Relaxed crystal structures

MoSeS (R3m), relaxed in r2SCAN+D4:
{"group": "R3m", "cell": {"a": 3.242, "c": 19.115}, "sites": [["Mo", "3a", 0, 0, 0], ["Se", "3a", 0, 0, 0.4218], ["S", "3a", 0, 0, 0.254]]}

Ge2SeS (Pm), relaxed in r2SCAN+D4:
{"group": "Pm", "cell": {"a": 4.443, "b": 3.732, "c": 6.052, "beta": 112.9}, "sites": [["Ge", "1a", 0.176, 0, 0.243], ["Se", "1b", 0.5536, 0.5, 0.2177], ["S", "1a", 0.8419, 0, 0.8228], ["Ge", "1b", 0.4595, 0.5, 0.7756]]}

Bi2SeS2 (P3m1), relaxed in r2SCAN+D4:
{"group": "P3m1", "cell": {"a": 4.057, "c": 9.711}, "sites": [["S", "1a", 0, 0, 0], ["Bi", "1b", "1/3", "2/3", 0.1913], ["Se", "1c", "2/3", "1/3", 0.3549], ["Bi", "1c", "2/3", "1/3", 0.8109], ["S", "1b", "1/3", "2/3", 0.6659]]}

Ga2SeS (R3m), relaxed in r2SCAN+D4:
{"group": "R3m", "cell": {"a": 3.67, "c": 23.783}, "sites": [["Ga", "3a", 0, 0, 0.0519], ["Ga", "3a", 0, 0, 0.9496], ["Se", "3a", 0, 0, 0.7686], ["S", "3a", 0, 0, 0.573]]}

Ga2Se2S (Imm2), relaxed in r2SCAN+D4:
{"group": "Imm2", "cell": {"a": 3.816, "b": 11.339, "c": 5.49}, "sites": [["Ga", "4d", 0, 0.3434, 0], ["Se", "4d", 0.5, 0.3424, 0.2794], ["S", "2b", 0.5, 0, 0.2601]]}

Ga2SeS2 (Imm2), relaxed in r2SCAN+D4:
{"group": "Imm2", "cell": {"a": 3.686, "b": 11.368, "c": 5.361}, "sites": [["Ga", "4d", 0, 0.3383, 0], ["S", "4d", 0.5, 0.3327, 0.2637], ["Se", "2b", 0.5, 0, 0.236]]}

Bi2SeS2 (R3m), relaxed in r2SCAN+D4:
{"group": "R3m", "cell": {"a": 4.042, "c": 29.208}, "sites": [["S", "3a", 0, 0, 0], ["Bi", "3a", 0, 0, 0.3988], ["Bi", "3a", 0, 0, 0.269], ["Se", "3a", 0, 0, 0.7867], ["S", "3a", 0, 0, 0.5537]]}

Bi2Se2S (P3m1), relaxed in r2SCAN+D4:
{"group": "P3m1", "cell": {"a": 4.106, "c": 9.848}, "sites": [["Se", "1a", 0, 0, 0], ["Bi", "1b", "1/3", "2/3", 0.1998], ["Se", "1c", "2/3", "1/3", 0.3587], ["Bi", "1c", "2/3", "1/3", 0.8023], ["S", "1b", "1/3", "2/3", 0.6625]]}

Ga2SeS2 (R3m), relaxed in r2SCAN+rVV10:
{"group": "R3m", "cell": {"a": 3.662, "c": 27.353}, "sites": [["S", "3a", 0, 0, 0], ["Ga", "3a", 0, 0, 0.7026], ["S", "3a", 0, 0, 0.7835], ["Ga", "3a", 0, 0, 0.5044], ["Se", "3a", 0, 0, 0.2181]]}

PoSeS (P3m1), relaxed in r2SCAN+rVV10:
{"group": "P3m1", "cell": {"a": 3.985, "c": 6.036}, "sites": [["Po", "1a", 0, 0, 0], ["Se", "1b", "1/3", "2/3", 0.2841], ["S", "1c", "2/3", "1/3", 0.7456]]}

PoSeS (R3m), relaxed in r2SCAN+rVV10:
{"group": "R3m", "cell": {"a": 3.982, "c": 18.461}, "sites": [["Po", "3a", 0, 0, 0], ["Se", "3a", 0, 0, 0.2405], ["S", "3a", 0, 0, 0.7497]]}

GeSeS (Pmm2), relaxed in r2SCAN+rVV10:
{"group": "Pmm2", "cell": {"a": 3.516, "b": 3.622, "c": 5.723}, "sites": [["Ge", "1a", 0, 0, 0], ["Se", "1b", 0, 0.5, 0.265], ["S", "1c", 0.5, 0, 0.7539]]}

GeSeS (Pm), relaxed in r2SCAN+D4:
{"group": "Pm", "cell": {"a": 7.129, "b": 3.567, "c": 5.823, "beta": 90.9}, "sites": [["Ge", "1a", 0, 0, 0], ["Ge", "1a", 0.4928, 0, -0.0024], ["Se", "1b", 0.0018, 0.5, 0.2637], ["S", "1b", 0.4984, 0.5, 0.2359], ["S", "1a", 0.2431, 0, 0.7601], ["Se", "1a", 0.7434, 0, 0.7355]]}
